Relaxed structures: Pm-3m YPt3(110) on P-43m Cu3TaTe4(110)

2 cells of YPt3(110) on 1 of Cu3TaTe4(110), with [1-10] along [001]; the film is strained by +2.2% and +2.2% in the plane and −1.4% along its normal. The learned potential PET-MAD placed the film on the substrate, for up to three pairs of terminations. DFT then relaxed up to 6 Å on each side of the interface, with the rest of the substrate held and the rest of the film rigid, and the same atoms of each slab alone.

The interface (18 Cu, 24 Pt, 6 Ta, 24 Te and 8 Y atoms), relaxed in r2SCAN+rVV10:
80
Lattice="5.9073 0 0 0 8.3542 0 0 0 50.4" pbc="T T F"
Te 4.506 0.056 7.58
Cu 3.136 2.038 8.113
Te 1.46 6.197 9.713
Cu 0.011 8.347 9.771
Ta 2.956 8.34 9.772
Te 1.381 2.213 9.855
Te 4.481 4.18 11.795
Cu 2.976 2.077 11.89
Cu 2.918 6.252 11.852
Te 4.487 8.332 11.943
Te 1.424 2.014 13.958
Cu 0 4.177 13.958
Ta 2.954 4.177 13.958
Te 1.424 6.341 13.958
Te 4.484 0 15.972
Cu 2.954 2.089 16.047
Cu 2.954 6.266 16.047
Te 4.484 4.177 16.122
Cu 0 0 18.135
Ta 2.954 0 18.135
Te 1.424 2.163 18.135
Te 1.424 6.191 18.135
Te 4.484 4.177 20.149
Cu 2.954 2.089 20.224
Cu 2.954 6.266 20.224
Te 4.484 0 20.299
Te 1.424 2.014 22.312
Cu 0 4.177 22.312
Ta 2.954 4.177 22.312
Te 1.424 6.341 22.312
Te 4.484 0 24.326
Cu 2.954 2.089 24.401
Cu 2.954 6.266 24.401
Te 4.484 4.177 24.476
Cu 0 0 26.489
Ta 2.954 0 26.489
Te 1.424 2.163 26.489
Te 1.424 6.191 26.489
Cu 3.026 2.089 28.504
Te 4.526 4.204 28.555
Cu 2.969 6.235 28.61
Te 4.519 8.298 28.619
Te 1.411 1.808 30.665
Ta 2.873 4.098 30.722
Te 1.475 6.527 30.745
Cu 5.729 4.563 30.934
Te 4.495 1.831 31.496
Cu 3.94 6.25 31.754
Pt 1.559 8.218 32.921
Pt 1.449 3.99 32.958
Pt 4.231 3.996 32.991
Pt 4.247 8.289 33.133
Y 0.044 6.14 34.223
Pt 3.02 6.119 34.322
Y 0.024 1.923 34.378
Pt 2.911 1.98 34.423
Pt 1.507 8.194 35.739
Pt 4.485 4.05 35.757
Pt 1.49 4.059 35.757
Pt 4.484 8.184 35.815
Pt 0.035 6.114 37.119
Pt 0.02 1.95 37.167
Y 2.973 1.952 37.214
Y 2.979 6.117 37.199
Pt 1.512 4.035 38.601
Pt 4.436 4.035 38.602
Pt 1.512 8.212 38.601
Pt 4.436 8.213 38.602
Y 0.02 1.948 39.989
Y 0.02 6.125 39.989
Pt 2.976 1.947 40.093
Pt 2.976 6.124 40.093
Pt 1.52 4.039 41.569
Pt 4.437 4.039 41.57
Pt 1.52 8.216 41.569
Pt 4.437 8.216 41.57
Pt 0.025 1.95 42.675
Pt 0.025 6.127 42.675
Y 2.977 1.954 42.865
Y 2.977 6.131 42.865

The strained slab of Pm-3m YPt3(110) alone (24 Pt and 8 Y atoms), relaxed in r2SCAN+rVV10:
32
Lattice="5.9073 0 0 0 8.3542 0 0 0 23.04" pbc="T T F"
Pt 1.569 4.008 6.656
Pt 4.388 4.008 6.656
Pt 1.569 8.185 6.655
Pt 4.388 8.186 6.656
Y 0.024 1.919 7.788
Y 0.024 6.096 7.788
Pt 2.977 1.92 7.927
Pt 2.978 6.097 7.927
Pt 1.484 4.007 9.336
Pt 4.47 4.007 9.336
Pt 1.484 8.184 9.336
Pt 4.47 8.184 9.336
Pt 0.021 1.918 10.685
Y 2.975 1.918 10.738
Pt 0.021 6.096 10.685
Y 2.975 6.095 10.738
Pt 1.512 4.006 12.124
Pt 4.437 4.007 12.125
Pt 1.512 8.183 12.124
Pt 4.437 8.184 12.125
Y 0.02 1.919 13.513
Y 0.02 6.096 13.513
Pt 2.976 1.918 13.616
Pt 2.976 6.095 13.616
Pt 1.52 4.01 15.092
Pt 4.437 4.01 15.093
Pt 1.52 8.187 15.092
Pt 4.437 8.187 15.093
Pt 0.026 1.921 16.198
Pt 0.026 6.099 16.198
Y 2.977 1.925 16.388
Y 2.977 6.102 16.388

The interface (18 Cu, 24 Pt, 6 Ta, 24 Te and 8 Y atoms), relaxed in r2SCAN+rVV10:
80
Lattice="5.9073 0 0 0 8.3542 0 0 0 50.4" pbc="T T F"
Te 4.506 0.056 7.25
Cu 3.136 2.038 7.783
Te 1.46 6.197 9.383
Cu 0.011 8.347 9.441
Ta 2.956 8.34 9.442
Te 1.381 2.213 9.525
Te 4.481 4.18 11.465
Cu 2.918 6.252 11.521
Cu 2.976 2.077 11.56
Te 4.487 8.332 11.613
Te 1.424 2.014 13.628
Cu 0 4.177 13.628
Ta 2.954 4.177 13.628
Te 1.424 6.341 13.628
Te 4.484 0 15.642
Cu 2.954 2.089 15.717
Cu 2.954 6.266 15.717
Te 4.484 4.177 15.791
Cu 0 0 17.805
Ta 2.954 0 17.805
Te 1.424 2.163 17.805
Te 1.424 6.191 17.805
Te 4.484 4.177 19.819
Cu 2.954 2.089 19.894
Cu 2.954 6.266 19.894
Te 4.484 0 19.969
Te 1.424 2.014 21.982
Cu 0 4.177 21.982
Ta 2.954 4.177 21.982
Te 1.424 6.341 21.982
Te 4.484 0 23.996
Cu 2.954 2.089 24.071
Te 4.484 4.177 24.146
Cu 2.954 6.266 24.071
Cu 0 0 26.159
Ta 2.954 0 26.159
Te 1.424 2.163 26.159
Te 1.424 6.191 26.159
Cu 3.136 2.183 28.073
Cu 2.93 6.267 28.254
Te 4.476 8.352 28.332
Te 4.529 4.279 28.359
Te 1.383 2.042 29.899
Te 1.263 6.35 30.275
Ta 2.977 4.126 30.626
Cu 5.778 4.135 30.63
Pt 2.59 1.936 32.219
Te 5.158 1.711 32.332
Cu 5.391 6.017 32.28
Pt 2.837 6.054 32.298
Pt 4.23 3.96 33.36
Y 1.252 4.012 33.628
Pt 4.165 8.036 33.624
Y 1.245 8.052 33.61
Pt 2.691 1.849 34.987
Pt 5.692 1.862 35.028
Pt 2.722 6.04 35.033
Pt 5.679 6.022 34.986
Pt 1.251 3.944 36.404
Y 4.201 3.938 36.438
Pt 1.252 8.118 36.397
Y 4.212 8.125 36.48
Pt 2.75 1.853 37.846
Pt 5.703 1.853 37.847
Pt 2.75 6.03 37.846
Pt 5.703 6.03 37.847
Y 1.264 3.942 39.237
Y 1.264 8.119 39.237
Pt 4.181 3.942 39.318
Pt 4.181 8.119 39.318
Pt 5.655 1.853 40.609
Pt 5.655 6.03 40.609
Pt 2.795 1.856 40.724
Pt 2.795 6.033 40.724
Pt 1.48 3.944 42.018
Pt 1.48 8.121 42.018
Y 4.346 3.942 42.241
Y 4.346 8.119 42.241
Pt 0.317 1.856 43.182
Pt 0.317 6.033 43.182

The strained slab of Pm-3m YPt3(110) alone (24 Pt and 8 Y atoms), relaxed in r2SCAN+rVV10:
32
Lattice="5.9073 0 0 0 8.3542 0 0 0 24" pbc="T T F"
Pt 3.207 1.842 6.673
Pt 3.207 6.019 6.673
Y 1.349 3.931 7.613
Y 1.349 8.108 7.613
Pt 4.386 3.93 7.852
Pt 4.386 8.107 7.852
Pt 5.739 1.842 9.126
Pt 5.739 6.019 9.126
Pt 2.717 1.842 9.228
Pt 2.717 6.019 9.228
Pt 1.212 3.93 10.5
Pt 1.212 8.107 10.5
Y 4.208 3.93 10.625
Y 4.208 8.107 10.625
Pt 2.737 1.842 11.999
Pt 5.691 1.841 12
Pt 2.737 6.019 11.999
Pt 5.691 6.019 12
Y 1.252 3.931 13.39
Y 1.252 8.108 13.39
Pt 4.169 3.931 13.471
Pt 4.169 8.108 13.471
Pt 5.643 1.842 14.762
Pt 5.643 6.019 14.762
Pt 2.783 1.845 14.877
Pt 2.783 6.022 14.877
Pt 1.468 3.933 16.171
Pt 1.468 8.11 16.171
Y 4.333 3.931 16.394
Y 4.333 8.108 16.394
Pt 0.304 1.845 17.335
Pt 0.304 6.022 17.335

The interface (18 Cu, 24 Pt, 6 Ta, 24 Te and 8 Y atoms), relaxed in r2SCAN+rVV10:
80
Lattice="5.9073 0 0 0 8.3542 0 0 0 50.4" pbc="T T F"
Te 4.506 0.056 7.486
Cu 3.136 2.038 8.018
Te 1.46 6.197 9.618
Cu 0.011 8.347 9.677
Ta 2.956 8.34 9.677
Te 1.381 2.213 9.76
Te 4.481 4.18 11.701
Cu 2.976 2.077 11.795
Cu 2.918 6.252 11.757
Te 4.487 8.332 11.849
Te 1.424 2.014 13.863
Cu 0 4.177 13.863
Ta 2.954 4.177 13.863
Te 1.424 6.341 13.863
Te 4.484 0 15.877
Cu 2.954 2.089 15.952
Te 4.484 4.177 16.027
Cu 2.954 6.266 15.952
Cu 0 0 18.041
Ta 2.954 0 18.041
Te 1.424 2.163 18.041
Te 1.424 6.191 18.041
Cu 2.954 2.089 20.129
Te 4.484 4.177 20.054
Cu 2.954 6.266 20.129
Te 4.484 0 20.204
Te 1.424 2.014 22.218
Cu 0 4.177 22.218
Ta 2.954 4.177 22.218
Te 1.424 6.341 22.218
Te 4.484 0 24.231
Cu 2.954 2.089 24.306
Cu 2.954 6.266 24.306
Te 4.484 4.177 24.381
Cu 0 0 26.395
Ta 2.954 0 26.395
Te 1.424 2.163 26.395
Te 1.424 6.191 26.395
Te 4.473 4.134 28.236
Cu 3.038 6.259 28.435
Cu 2.911 2.113 28.481
Te 4.484 0.063 28.595
Te 1.334 6.437 30.362
Te 1.246 2.155 30.469
Ta 2.974 4.278 30.462
Cu 5.702 4.363 30.542
Cu 4.451 6.685 30.762
Te 4.187 1.899 32.548
Pt 4.085 4.902 32.592
Y 1.288 7.951 33.132
Y 1.143 3.813 33.234
Pt 4.253 7.643 33.187
Pt 2.652 5.857 34.647
Pt 5.732 1.629 34.653
Pt 2.658 1.652 34.661
Pt 5.746 5.864 34.671
Pt 1.234 3.754 36.019
Y 4.192 3.768 35.988
Pt 1.248 7.946 36.037
Y 4.191 7.925 36.089
Pt 2.718 1.691 37.458
Pt 5.672 1.677 37.455
Pt 2.708 5.836 37.46
Pt 5.677 5.83 37.469
Y 1.24 3.757 38.889
Pt 4.194 3.758 38.878
Y 1.24 7.935 38.889
Pt 4.194 7.935 38.878
Pt 2.745 1.671 40.244
Pt 5.648 1.671 40.241
Pt 2.745 5.848 40.244
Pt 5.648 5.848 40.241
Pt 1.246 3.763 41.719
Pt 1.246 7.941 41.719
Y 4.199 3.76 41.815
Y 4.199 7.937 41.815
Pt 2.651 1.675 42.938
Pt 5.755 1.673 42.94
Pt 2.651 5.852 42.938
Pt 5.755 5.85 42.94

The strained slab of Pm-3m YPt3(110) alone (24 Pt and 8 Y atoms), relaxed in r2SCAN+rVV10:
32
Lattice="5.9073 0 0 0 8.3542 0 0 0 23.04" pbc="T T F"
Y 1.218 3.803 6.671
Y 1.218 7.981 6.671
Pt 4.173 3.802 6.868
Pt 4.173 7.98 6.868
Pt 2.681 1.714 7.968
Pt 5.664 1.714 7.968
Pt 2.681 5.891 7.968
Pt 5.664 5.891 7.968
Pt 1.219 3.802 9.426
Pt 1.219 7.979 9.426
Y 4.172 3.801 9.537
Y 4.172 7.978 9.537
Pt 2.666 1.712 10.902
Pt 5.678 1.712 10.901
Pt 2.666 5.889 10.902
Pt 5.678 5.889 10.901
Y 1.217 3.8 12.334
Pt 4.171 3.8 12.323
Y 1.217 7.977 12.334
Pt 4.171 7.978 12.323
Pt 2.722 1.713 13.689
Pt 5.625 1.713 13.686
Pt 2.722 5.89 13.689
Pt 5.625 5.89 13.686
Pt 1.223 3.806 15.164
Pt 1.223 7.983 15.164
Y 4.176 3.802 15.26
Y 4.176 7.979 15.26
Pt 2.628 1.718 16.383
Pt 5.732 1.716 16.385
Pt 2.628 5.895 16.383
Pt 5.732 5.893 16.385
